Relaxed crystal structures

Pd9Tl2Sb (I4mm), relaxed in r2SCAN:
{"group": "I4mm", "cell": {"a": 4.097, "c": 23.547}, "sites": [["Pd", "2a", 0, 0, 0], ["Pd", "2a", 0, 0, 0.1674], ["Pd", "2a", 0, 0, 0.3374], ["Pd", "4b", 0, 0.5, 0.0817], ["Pd", "4b", 0, 0.5, 0.2529], ["Pd", "4b", 0, 0.5, 0.4205], ["Tl", "2a", 0, 0, 0.6692], ["Tl", "2a", 0, 0, 0.8356], ["Sb", "2a", 0, 0, 0.5024]]}

Pd3Tl2SeS (R3m), relaxed in r2SCAN:
{"group": "R3m", "cell": {"a": 5.871, "c": 14.556}, "sites": [["Pd", "9b", 0.5014, 0.4986, 0.5], ["Tl", "3a", 0, 0, 0.9982], ["Tl", "3a", 0, 0, 0.4911], ["S", "3a", 0, 0, 0.2784], ["Se", "3a", 0, 0, 0.7119]]}
